Relaxed point defects in Cu2AsAgS4 (I-4)

Each is one defect in a periodic cell, named by the atoms that it adds and removes. Nearby atoms may have rearranged, and its site needn't be the most stable one. Unless it was free, the lattice is the bulk crystal's, which may come from another functional.

Cu in place of one S atom (Ag6As6Cu13S23, charge +1), loosely relaxed in r2SCAN:
48
Lattice="2.6764 -8.0291 -5.455 2.6764 8.0291 -5.455 8.0291 -2.6764 5.455" pbc="T T T"
Cu 5.373 -0.032 -10.871
Cu 5.242 -2.834 -8.287
Cu 5.329 2.57 -8.157
Ag 7.934 -0.121 -8.124
S 6.387 -1.528 -6.816
S 4.071 1.261 -6.817
S 4.074 -4.024 -6.745
Cu 7.896 -2.802 -5.571
As 5.309 -5.38 -5.452
As 5.422 0.057 -5.454
Cu 2.765 -2.625 -5.446
As 5.362 5.355 -5.422
Cu 7.751 0.443 -5.332
S 9.084 -1.088 -4.281
S 3.94 4.052 -4.255
S 6.683 -4.129 -4.173
S 12.05 -4.136 -4.156
S 3.996 -1.184 -4.191
S 3.966 -6.612 -4.146
Ag 10.478 -2.664 -2.832
Cu 7.967 -5.294 -2.724
Ag 5.269 -2.687 -2.681
Cu 2.72 -0.038 -2.704
Cu 8.41 -0.251 -2.406
Ag 5.089 3.111 -2.385
S 6.754 -6.647 -1.252
S 1.495 -1.297 -1.253
S 6.801 -1.295 -1.265
S 3.883 1.269 -1.282
S 6.909 4.147 -1.264
S 9.28 -9.41 -1.219
S 3.832 -4.144 -1.24
S 9.208 -4.114 -1.236
S 9.336 1.332 -1.21
Cu 5.644 -4.961 -0.277
As 8.087 -2.635 0.025
Cu 10.719 -0.122 -0.031
Cu 5.355 0.012 0.007
As 8.007 2.675 0.022
As 8.167 -7.973 0.05
S 9.548 -6.785 1.304
S 6.711 -3.808 1.334
S 9.486 -1.471 1.32
S 4.099 -1.446 1.293
S 6.561 1.49 1.292
Ag 7.968 -0.029 2.636
Ag 8.08 -5.364 2.694
Cu 5.415 -2.586 2.727

Cu in place of one S atom (Ag6As6Cu13S23, charge -1), loosely relaxed in r2SCAN:
48
Lattice="2.6764 -8.0291 -5.455 2.6764 8.0291 -5.455 8.0291 -2.6764 5.455" pbc="T T T"
Cu 5.237 -2.754 -8.362
Cu 5.384 2.59 -8.2
Ag 8.069 -0.026 -8.101
S 6.403 -1.446 -6.906
S 4.082 1.3 -6.865
S 4.138 -3.976 -6.779
Cu 7.715 -2.842 -5.636
Cu 2.772 -2.526 -5.564
As 5.239 -5.449 -5.474
As 5.49 0.124 -5.489
Cu 8.228 0.275 -5.419
As 5.388 5.309 -5.419
As 10.925 -0.109 -5.21
S 4.075 -1.181 -4.254
S 3.902 4.035 -4.283
S 3.941 -6.708 -4.166
S 6.6 -4.242 -4.221
S 11.953 -4.069 -4.128
S 8.268 -1.348 -3.976
Ag 10.406 -2.202 -3.051
Cu 2.737 -0.111 -2.761
Cu 8.049 -5.22 -2.721
Ag 5.311 -2.685 -2.687
Ag 5.049 3.119 -2.371
Cu 8.237 -0.234 -2.107
S 9.4 -9.384 -1.3
S 6.91 -6.599 -1.252
S 9.288 -3.972 -1.323
S 3.858 1.23 -1.322
S 9.31 1.39 -1.268
S 3.888 -4.185 -1.218
S 1.518 -1.316 -1.219
S 6.855 4.212 -1.233
S 6.674 -1.371 -0.997
Cu 5.696 -5.006 -0.267
Cu 10.666 -0.128 -0.104
As 7.965 2.709 0.018
Cu 10.657 5.275 0.022
As 8.07 -2.706 0.08
Cu 5.211 0.059 0.116
S 9.729 -6.722 1.202
S 9.495 -1.503 1.301
S 6.546 1.499 1.304
S 6.741 -3.922 1.407
S 4.091 -1.516 1.362
Ag 8.054 0.05 2.598
Ag 8.257 -5.463 2.672
Cu 5.462 -2.616 2.771

Cu in place of one S atom (Ag6As6Cu13S23, charge -3), relaxed in r2SCAN:
48
Lattice="2.6764 -8.0291 -5.455 2.6764 8.0291 -5.455 8.0291 -2.6764 5.455" pbc="T T T"
Cu 5.237 -2.828 -8.295
Cu 5.303 2.528 -8.226
Ag 8.055 -0.051 -7.993
S 6.428 -1.526 -6.843
S 4.169 1.25 -6.765
S 4.066 -3.973 -6.746
As 5.295 -5.413 -5.488
Cu 7.879 -2.74 -5.512
Cu 2.706 2.463 -5.506
Cu 2.68 -2.742 -5.44
As 5.528 -0.003 -5.434
As 5.288 5.397 -5.413
Cu 2.79 7.86 -5.334
Cu 7.971 0.542 -5.137
S 4.009 -1.261 -4.267
S 3.883 4.026 -4.253
S 6.663 -4.134 -4.21
S 9.061 -1.211 -4.23
S 3.991 -6.66 -4.138
S 12.032 -4.14 -4.147
Ag 10.53 -2.652 -2.754
Cu 7.921 -5.277 -2.705
Ag 5.306 -2.682 -2.65
Cu 2.815 -0.101 -2.726
Cu 8.407 -0.216 -2.412
Ag 5.175 3.079 -2.449
S 9.26 -4.216 -1.25
S 3.685 -4.047 -1.283
S 1.452 -1.302 -1.298
S 6.724 -1.154 -1.292
S 3.98 1.235 -1.342
S 9.498 1.266 -1.265
S 6.859 4.297 -1.281
S 9.562 -9.611 -1.214
S 6.378 -6.25 -1.203
As 8.154 -8.112 -0.293
Cu 5.4 -4.642 -0.139
As 8.085 -2.642 -0.034
Cu 5.339 0.058 0.038
As 7.95 2.62 0.002
S 9.449 -6.947 1.204
S 9.545 -1.519 1.335
S 4.086 -1.346 1.301
S 6.669 -3.719 1.393
S 6.441 1.343 1.508
Ag 8.046 -5.407 2.515
Ag 8.07 -0.062 2.647
Cu 5.386 -2.417 2.768

Cu in place of one As atom (Ag6As5Cu13S24, charge -4), loosely relaxed in r2SCAN:
48
Lattice="2.6764 -8.0291 -5.455 2.6764 8.0291 -5.455 8.0291 -2.6764 5.455" pbc="T T T"
Cu 5.339 0.011 -10.848
Cu 5.479 -2.655 -8.176
Cu 5.291 2.677 -8.13
S 4.125 -3.894 -6.753
S 6.64 -1.407 -6.747
S 4.137 1.412 -6.721
As 5.316 -5.326 -5.46
Cu 8.044 -2.644 -5.533
Cu 5.368 -0.036 -5.462
As 10.604 0.025 -5.501
Cu 2.693 2.645 -5.48
Cu 2.658 -2.598 -5.383
Cu 7.967 2.58 -5.444
As 5.322 5.382 -5.444
S 6.744 -4.047 -4.224
S 3.919 -1.199 -4.17
S 6.802 1.17 -4.168
S 3.987 4.055 -4.159
S 3.865 -6.551 -4.095
S 12.165 -4.126 -4.081
S 9.34 -1.369 -4.136
Ag 5.332 -8.092 -2.817
Cu 7.995 -5.269 -2.803
Cu 8.094 -0.038 -2.827
Ag 5.414 2.559 -2.757
Ag 10.714 2.626 -2.755
Ag 5.269 -2.628 -2.731
Cu 2.672 -0.026 -2.728
Cu 8.125 5.295 -2.682
Ag 10.773 -2.7 -2.593
S 6.696 -6.475 -1.431
S 1.335 -1.173 -1.316
S 6.821 -1.241 -1.33
S 9.254 1.209 -1.284
S 3.897 1.254 -1.292
S 6.833 4.038 -1.276
S 9.259 -9.44 -1.233
S 3.856 -4.084 -1.229
S 9.18 -4.071 -1.246
As 8.005 -2.625 0.037
Cu 5.355 -0.019 -0.015
As 8.087 2.675 0.005
S 9.44 -6.819 1.207
S 6.577 -3.967 1.234
S 4.184 -1.493 1.31
S 9.497 -1.382 1.337
S 6.604 1.492 1.256
Ag 7.994 0.038 2.722

Cu in place of one As atom (Ag6As5Cu13S24, charge -3, atomic moments summing to 0.9 μB), loosely relaxed in r2SCAN:
48
Lattice="2.6764 -8.0291 -5.455 2.6764 8.0291 -5.455 8.0291 -2.6764 5.455" pbc="T T T"
Cu 5.337 0.017 -10.877
Cu 5.462 -2.649 -8.161
Ag 8.008 -0.026 -8.212
Cu 5.297 2.689 -8.157
S 4.128 -3.923 -6.76
S 6.598 -1.381 -6.754
S 4.145 1.41 -6.742
As 5.325 -5.324 -5.456
Cu 7.994 -2.653 -5.548
Cu 2.705 2.635 -5.488
Cu 2.69 -2.593 -5.413
Cu 5.37 0.004 -5.444
As 10.649 0.011 -5.444
Cu 8.026 2.582 -5.416
As 5.331 5.335 -5.437
S 6.74 -4.077 -4.19
S 9.272 -1.333 -4.168
S 3.924 -1.206 -4.177
S 6.797 1.208 -4.156
S 3.954 4.083 -4.17
S 3.902 -6.54 -4.123
S 12.169 -4.13 -4.097
Cu 8.019 -5.289 -2.775
Cu 8.06 -0.026 -2.812
Ag 5.38 2.586 -2.764
Ag 10.76 -2.662 -2.664
Ag 5.265 -2.633 -2.73
Cu 2.696 -0.047 -2.711
Ag 10.704 2.629 -2.73
Cu 8.06 5.306 -2.716
S 9.219 -9.426 -1.274
S 6.8 -6.573 -1.349
S 9.211 -4.066 -1.264
S 1.425 -1.267 -1.252
S 6.814 -1.249 -1.319
S 9.238 1.215 -1.261
S 3.881 1.263 -1.281
S 6.802 4.045 -1.28
S 3.861 -4.086 -1.234
As 8.025 -2.632 0.015
Cu 5.349 -0.012 -0.01
As 8.073 2.692 -0.005
S 9.461 -6.774 1.206
S 6.613 1.486 1.249
S 6.61 -3.934 1.255
S 4.101 -1.482 1.272
S 9.485 -1.441 1.324
Ag 8.012 0.016 2.691

Cu in place of one As atom (Ag6As5Cu13S24, charge -5, atomic moments summing to 0.9 μB), loosely relaxed in r2SCAN:
48
Lattice="2.6764 -8.0291 -5.455 2.6764 8.0291 -5.455 8.0291 -2.6764 5.455" pbc="T T T"
Cu 5.465 -2.629 -8.155
Ag 8.032 -0.055 -8.22
Cu 5.345 2.657 -8.155
S 4.126 -3.89 -6.771
S 6.613 -1.373 -6.731
S 4.138 1.426 -6.745
As 5.318 -5.339 -5.464
Cu 8.031 -2.61 -5.522
Cu 2.753 2.69 -5.489
Cu 13.326 -2.695 -5.353
Cu 2.654 -2.616 -5.391
Cu 5.338 -0.012 -5.436
Cu 7.996 2.525 -5.354
S 6.754 -4.04 -4.232
S 3.892 -1.207 -4.161
S 4.001 4.149 -4.197
S 3.887 -6.609 -4.114
S 12.128 -4.127 -4.055
S 9.336 -1.302 -4.148
S 6.763 1.169 -4.115
Cu 7.977 -5.284 -2.801
Cu 8.069 -0.024 -2.782
Ag 5.37 2.639 -2.783
Ag 5.237 -2.647 -2.729
Cu 2.66 -0.002 -2.72
Ag 10.74 2.606 -2.746
Cu 8.086 5.288 -2.712
Ag 10.727 -2.684 -2.586
S 6.688 -6.47 -1.388
S 9.324 -9.527 -1.27
S 4.003 -4.233 -1.254
S 6.823 -1.265 -1.33
S 1.26 -1.11 -1.332
S 9.246 1.232 -1.258
S 3.919 1.264 -1.305
S 6.806 4.061 -1.271
S 9.175 -4.09 -1.242
As 7.972 -8.034 -0.111
As 2.704 -2.654 -0.134
Cu 5.354 -0.039 -0.024
As 8.056 2.687 0.011
As 8.016 -2.637 0.064
S 9.448 -6.845 1.214
S 6.583 -3.988 1.256
S 4.165 -1.479 1.298
S 9.535 -1.331 1.316
S 6.587 1.478 1.264
Ag 7.994 0.02 2.719

As in place of one S atom (Ag6As7Cu12S23, charge -1), loosely relaxed in r2SCAN:
48
Lattice="2.6764 -8.0291 -5.455 2.6764 8.0291 -5.455 8.0291 -2.6764 5.455" pbc="T T T"
Ag 8.01 -0.031 -8.176
Cu 5.334 2.649 -8.174
Cu 5.259 -2.634 -8.12
S 4.1 -4.01 -6.752
S 4.111 1.362 -6.758
S 6.494 -1.375 -6.728
Cu 8.025 -2.646 -5.51
As 5.341 -5.351 -5.446
Cu 2.673 -2.677 -5.448
As 5.408 0.091 -5.372
Cu 2.763 2.675 -5.427
S 3.951 -6.577 -4.174
S 6.762 -4.125 -4.196
S 12.102 -4.1 -4.166
S 3.976 -1.248 -4.219
S 9.282 -1.194 -4.216
S 3.884 4.265 -4.206
As 6.854 1.348 -4.009
Ag 5.131 2.68 -2.861
Cu 8.057 -5.325 -2.757
Ag 10.621 -2.689 -2.753
Ag 5.38 -2.664 -2.708
Cu 2.766 -0.039 -2.718
Ag 10.704 2.662 -2.722
Cu 8.034 5.305 -2.737
Cu 8.134 -0.038 -2.644
S 9.248 -9.476 -1.296
S 6.868 -6.652 -1.331
S 3.888 -4.094 -1.319
S 1.504 -1.285 -1.292
S 6.866 -1.273 -1.272
S 3.893 1.293 -1.255
S 6.756 4.052 -1.323
S 9.218 -4.088 -1.242
S 9.267 1.291 -1.204
Cu 5.384 -5.335 -0.069
As 8.046 -8.038 -0.025
As 2.704 -2.668 -0.011
As 8.044 -2.669 0.049
Cu 0.01 -0.012 -0.002
Cu 5.368 -0.001 0
As 8.015 2.721 -0.016
S 9.439 -6.831 1.27
S 6.62 -3.944 1.261
S 4.112 -1.458 1.275
S 9.517 -1.477 1.293
S 6.648 1.475 1.27
Ag 8.01 -0.082 2.655

As in place of one Ag atom (Ag5As7Cu12S24, charge +2), loosely relaxed in r2SCAN:
48
Lattice="2.6764 -8.0291 -5.455 2.6764 8.0291 -5.455 8.0291 -2.6764 5.455" pbc="T T T"
Cu 5.35 -2.748 -8.19
Cu 5.285 2.676 -8.151
Ag 7.925 0.043 -8.101
S 4.061 1.346 -6.814
S 4.203 -4.023 -6.701
S 6.459 -1.391 -6.715
Cu 7.971 -2.737 -5.559
As 5.275 0.01 -5.484
As 10.632 0.009 -5.46
As 5.383 -5.392 -5.355
Cu 2.679 -2.711 -5.442
Cu 2.777 2.635 -5.434
S 4.015 4.266 -4.292
S 3.895 -6.555 -4.163
S 12.131 -4.188 -4.171
S 3.964 -1.232 -4.183
S 9.165 -1.203 -4.247
S 6.853 -4.184 -4.146
S 6.921 1.471 -4.028
Ag 10.58 -2.723 -2.886
As 5.247 2.671 -2.877
Ag 5.41 -2.683 -2.761
Ag 10.654 2.67 -2.763
Cu 8.11 -5.445 -2.727
Cu 2.79 0.056 -2.71
Cu 8.088 0.109 -2.67
S 6.497 4.14 -1.721
S 1.441 -1.226 -1.375
S 6.784 -6.606 -1.277
S 9.263 -4.086 -1.258
S 3.876 -4.046 -1.314
S 6.868 -1.272 -1.284
S 9.078 -9.558 -1.22
S 9.335 1.256 -1.168
S 3.93 1.165 -1.073
As 2.744 -2.526 -0.138
Cu 5.405 -5.211 0.009
As 8.113 -2.628 -0.016
Cu 10.703 5.332 -0.003
Cu 5.494 0 0.129
As 8.021 2.557 0.085
S 4.015 -1.335 1.247
S 9.399 -6.837 1.267
S 6.692 -3.783 1.263
S 9.521 -1.412 1.312
S 6.789 1.286 1.484
Cu 5.265 -2.609 2.587
Ag 8.095 -0.285 2.964

As in place of one Ag atom (Ag5As7Cu12S24, charge +1, atomic moments summing to 0.8 μB), loosely relaxed in r2SCAN:
48
Lattice="2.6764 -8.0291 -5.455 2.6764 8.0291 -5.455 8.0291 -2.6764 5.455" pbc="T T T"
Cu 5.331 -2.791 -8.196
Ag 7.941 0.022 -8.105
Cu 5.284 2.663 -8.143
S 6.425 -1.403 -6.757
S 4.051 1.316 -6.822
S 4.185 -4.025 -6.697
Cu 7.897 -2.704 -5.547
As 5.288 0.01 -5.486
As 10.628 -0.011 -5.454
As 5.377 -5.395 -5.352
Cu 2.68 -2.714 -5.443
Cu 2.792 2.607 -5.44
Cu 2.676 7.994 -5.445
S 4.006 4.255 -4.325
S 3.894 -6.566 -4.155
S 3.944 -1.231 -4.194
S 9.14 -1.202 -4.245
S 6.85 -4.195 -4.137
S 12.151 -4.19 -4.138
S 6.992 1.524 -3.953
Ag 10.575 -2.726 -2.899
As 5.266 2.699 -2.901
Ag 5.401 -2.677 -2.786
Ag 10.666 2.664 -2.755
Cu 8.124 -5.445 -2.716
Cu 2.792 0.061 -2.704
Cu 8.106 0.101 -2.615
S 6.394 4.219 -1.773
S 1.451 -1.226 -1.375
S 6.788 -6.614 -1.276
S 3.883 -4.051 -1.321
S 9.259 -4.084 -1.254
S 6.861 -1.28 -1.286
S 9.064 -9.589 -1.206
S 3.916 1.189 -1.071
S 9.383 1.244 -1.147
As 2.749 -2.527 -0.136
Cu 5.417 -5.209 0.014
As 8.121 -2.621 -0.006
Cu 5.529 0.027 0.101
As 8.026 2.589 0.057
S 4.038 -1.318 1.21
S 9.398 -6.845 1.262
S 6.7 -3.78 1.27
S 9.523 -1.414 1.319
S 6.809 1.294 1.488
Cu 5.269 -2.603 2.565
Ag 8.083 -0.301 2.99

As in place of one Cu atom (Ag6As7Cu11S24, charge +2), loosely relaxed in r2SCAN:
48
Lattice="2.6764 -8.0291 -5.455 2.6764 8.0291 -5.455 8.0291 -2.6764 5.455" pbc="T T T"
Cu 5.467 -2.57 -8.16
Cu 5.278 2.65 -8.151
S 4.141 -3.901 -6.839
S 6.617 -1.337 -6.681
S 4.122 1.398 -6.666
As 5.383 -5.271 -5.576
Cu 8.054 -2.651 -5.463
As 5.369 0.032 -5.418
As 10.547 0.208 -5.397
Cu 2.646 2.651 -5.381
Cu 8.015 2.651 -5.389
As 5.5 5.177 -5.412
S 3.852 -6.567 -4.231
S 6.764 -4.138 -4.232
S 12.305 -3.951 -4.166
S 3.982 -1.234 -4.202
S 9.308 -1.206 -4.158
S 3.95 4.127 -4.174
S 6.771 1.189 -4.107
Ag 5.31 -8.037 -2.826
Ag 5.37 -2.697 -2.751
Cu 8.024 -5.309 -2.748
Ag 10.727 -2.663 -2.704
Cu 2.723 -0.051 -2.736
Cu 8.01 -0.103 -2.69
Ag 5.278 2.613 -2.743
Cu 8.017 5.32 -2.671
Ag 10.674 2.64 -2.639
S 8.986 -9.196 -1.279
S 6.702 -6.536 -1.328
S 3.981 -4.192 -1.293
S 9.22 -4.055 -1.295
S 1.698 -1.527 -1.303
S 3.855 1.228 -1.259
S 9.199 1.193 -1.257
S 6.783 4.028 -1.305
S 6.792 -1.323 -1.235
Cu 10.715 -5.318 -0.053
As 7.994 2.632 -0.063
As 8.018 -2.699 0.04
Cu 5.361 -0.022 0.022
S 9.44 -6.754 1.266
S 6.643 -3.917 1.332
S 4.109 -1.507 1.298
S 9.414 -1.508 1.338
S 6.616 1.477 1.26
Ag 7.985 -0.03 2.717
As 8.035 -2.631 5.156
